Relaxed structures: Fm-3m Co(110) on Fm-3m Rb2SnCl6(110)

8 cells of Co(110) on 1 of Rb2SnCl6(110), with [001] along [1-10]; the film is strained by +1.2% and +1.2% in the plane and −1.3% along its normal. The learned potential PET-MAD placed the film on the substrate, for up to three pairs of terminations. DFT then relaxed up to 6 Å on each side of the interface, with the rest of the substrate held and the rest of the film rigid, and the same atoms of each slab alone.

The interface (Cl36Co80Rb12Sn6), relaxed in r2SCAN+rVV10:
134
Lattice="7.087 0 0 0 10.0226 0 0 0 48" pbc="T T F"
Cl 1.761 5.017 7.126
Cl 5.324 5.009 7.133
Cl 3.537 2.56 8.83
Sn 3.54 5.011 8.756
Cl 3.547 7.46 8.834
Rb 7.086 2.684 8.97
Rb 0.001 7.34 8.978
Cl 5.377 0.004 10.618
Cl 1.848 5.013 10.568
Cl 5.234 5.009 10.568
Cl 1.707 10.02 10.616
Sn 0 0.001 12.375
Cl 0.003 2.447 12.387
Rb 3.545 2.523 12.364
Rb 3.543 7.499 12.364
Cl 7.081 7.579 12.386
Cl 1.728 0 14.097
Cl 5.359 0 14.097
Cl 1.816 5.011 14.186
Cl 5.271 5.011 14.186
Rb 0 2.506 15.913
Cl 3.543 2.568 15.913
Sn 3.543 5.011 15.913
Rb 0 7.517 15.913
Cl 3.543 7.455 15.913
Cl 1.816 5.011 17.641
Cl 5.271 5.011 17.641
Cl 1.728 0 17.729
Cl 5.359 0 17.729
Sn 0 0 19.457
Cl 0 2.443 19.457
Rb 3.543 2.506 19.457
Rb 3.543 7.517 19.457
Cl 0 7.579 19.457
Cl 1.728 0 21.184
Cl 5.359 0 21.184
Cl 1.816 5.011 21.273
Cl 5.271 5.011 21.273
Rb 7.085 2.541 22.869
Cl 3.552 2.529 22.973
Sn 3.544 4.999 23
Rb 0.048 7.506 22.978
Cl 3.526 7.458 23.063
Cl 1.726 4.912 24.666
Cl 5.27 5.012 24.72
Cl 1.672 9.537 25.495
Cl 6.365 1.869 25.947
Rb 3.246 2.298 26.308
Rb 3.31 6.91 26.646
Sn 0.305 0.235 27.611
Cl 0.405 7.367 27.918
Cl 1.264 4.227 28.018
Cl 4.663 9.507 27.971
Cl 4.852 4.445 28.095
Co 1.092 5.704 29.836
Co 1.156 3.05 29.937
Co 1.177 0.64 29.988
Co 4.664 0.718 29.966
Co 4.707 3.118 29.96
Co 4.691 5.733 29.97
Co 4.676 8.142 29.952
Co 1.127 8.211 29.953
Co 2.905 6.902 31.037
Co 2.924 1.919 31.068
Co 6.448 1.9 31.07
Co 2.885 4.425 31.104
Co 6.492 4.42 31.117
Co 6.438 6.906 31.106
Co 2.873 9.405 31.095
Co 6.486 9.424 31.103
Co 4.676 0.634 32.322
Co 1.143 3.149 32.314
Co 4.681 3.159 32.315
Co 4.678 5.644 32.321
Co 1.143 5.667 32.288
Co 1.138 8.161 32.332
Co 4.678 8.173 32.314
Co 1.143 0.658 32.352
Co 2.919 1.898 33.543
Co 6.448 1.896 33.539
Co 2.905 4.403 33.536
Co 6.463 4.404 33.541
Co 2.915 6.908 33.535
Co 6.45 6.907 33.543
Co 2.91 9.413 33.545
Co 6.455 9.414 33.542
Co 1.139 0.646 34.778
Co 4.684 0.643 34.773
Co 1.14 3.147 34.77
Co 4.683 3.151 34.771
Co 1.141 5.658 34.762
Co 4.683 5.655 34.773
Co 1.139 8.159 34.772
Co 4.681 8.161 34.77
Co 2.911 1.896 36.006
Co 6.455 1.896 36.006
Co 2.911 4.402 36.006
Co 6.455 4.402 36.006
Co 2.911 6.908 36.006
Co 6.455 6.908 36.006
Co 2.911 9.413 36.006
Co 6.455 9.413 36.006
Co 1.14 0.643 37.228
Co 4.683 0.643 37.228
Co 1.14 3.149 37.228
Co 4.683 3.149 37.228
Co 1.14 5.655 37.228
Co 4.683 5.655 37.228
Co 1.14 8.16 37.228
Co 4.683 8.16 37.228
Co 2.911 1.896 38.45
Co 6.455 1.896 38.45
Co 2.911 4.402 38.45
Co 6.455 4.402 38.45
Co 2.911 6.908 38.45
Co 6.455 6.908 38.45
Co 2.911 9.413 38.45
Co 6.455 9.413 38.45
Co 1.14 0.643 39.673
Co 4.683 0.643 39.673
Co 1.14 3.149 39.673
Co 4.683 3.149 39.673
Co 1.14 5.655 39.673
Co 4.683 5.655 39.673
Co 1.14 8.16 39.673
Co 4.683 8.16 39.673
Co 2.911 1.896 40.895
Co 6.455 1.896 40.895
Co 2.911 4.402 40.895
Co 6.455 4.402 40.895
Co 2.911 6.908 40.895
Co 6.455 6.908 40.895
Co 2.911 9.413 40.895
Co 6.455 9.413 40.895

The strained slab of Fm-3m Co(110) alone (Co80), relaxed in r2SCAN+rVV10:
80
Lattice="7.087 0 0 0 10.0226 0 0 0 24" pbc="T T F"
Co 1.148 0.642 6.636
Co 4.691 0.642 6.636
Co 1.148 3.147 6.636
Co 4.691 3.147 6.636
Co 1.148 5.653 6.636
Co 4.691 5.653 6.636
Co 1.148 8.159 6.636
Co 4.691 8.159 6.636
Co 2.92 1.894 7.668
Co 6.463 1.894 7.668
Co 2.92 4.399 7.668
Co 6.463 4.399 7.668
Co 2.92 6.905 7.668
Co 6.463 6.905 7.668
Co 2.92 9.411 7.668
Co 6.463 9.411 7.668
Co 1.148 0.641 8.935
Co 4.691 0.641 8.935
Co 1.148 3.147 8.935
Co 4.691 3.147 8.935
Co 1.148 5.652 8.935
Co 4.691 5.652 8.935
Co 1.148 8.158 8.935
Co 4.691 8.158 8.935
Co 2.92 1.894 10.144
Co 6.463 1.894 10.144
Co 2.92 4.399 10.144
Co 6.463 4.399 10.144
Co 2.92 6.905 10.144
Co 6.463 6.905 10.144
Co 2.92 9.411 10.144
Co 6.463 9.411 10.144
Co 1.148 0.641 11.38
Co 4.691 0.641 11.38
Co 1.148 3.146 11.38
Co 4.691 3.146 11.38
Co 1.148 5.652 11.38
Co 4.691 5.652 11.38
Co 1.148 8.158 11.38
Co 4.691 8.158 11.38
Co 2.92 1.894 12.611
Co 6.463 1.894 12.611
Co 2.92 4.399 12.611
Co 6.463 4.399 12.611
Co 2.92 6.905 12.611
Co 6.463 6.905 12.611
Co 2.92 9.411 12.611
Co 6.463 9.411 12.611
Co 1.148 0.641 13.833
Co 4.692 0.641 13.833
Co 1.148 3.146 13.833
Co 4.692 3.146 13.833
Co 1.148 5.652 13.833
Co 4.692 5.652 13.833
Co 1.148 8.158 13.833
Co 4.692 8.158 13.833
Co 2.92 1.894 15.055
Co 6.463 1.894 15.055
Co 2.92 4.399 15.055
Co 6.463 4.399 15.055
Co 2.92 6.905 15.055
Co 6.463 6.905 15.055
Co 2.92 9.411 15.055
Co 6.463 9.411 15.055
Co 1.148 0.641 16.278
Co 4.692 0.641 16.278
Co 1.148 3.146 16.278
Co 4.692 3.146 16.278
Co 1.148 5.652 16.278
Co 4.692 5.652 16.278
Co 1.148 8.158 16.278
Co 4.692 8.158 16.278
Co 2.92 1.894 17.5
Co 6.463 1.894 17.5
Co 2.92 4.399 17.5
Co 6.463 4.399 17.5
Co 2.92 6.905 17.5
Co 6.463 6.905 17.5
Co 2.92 9.411 17.5
Co 6.463 9.411 17.5
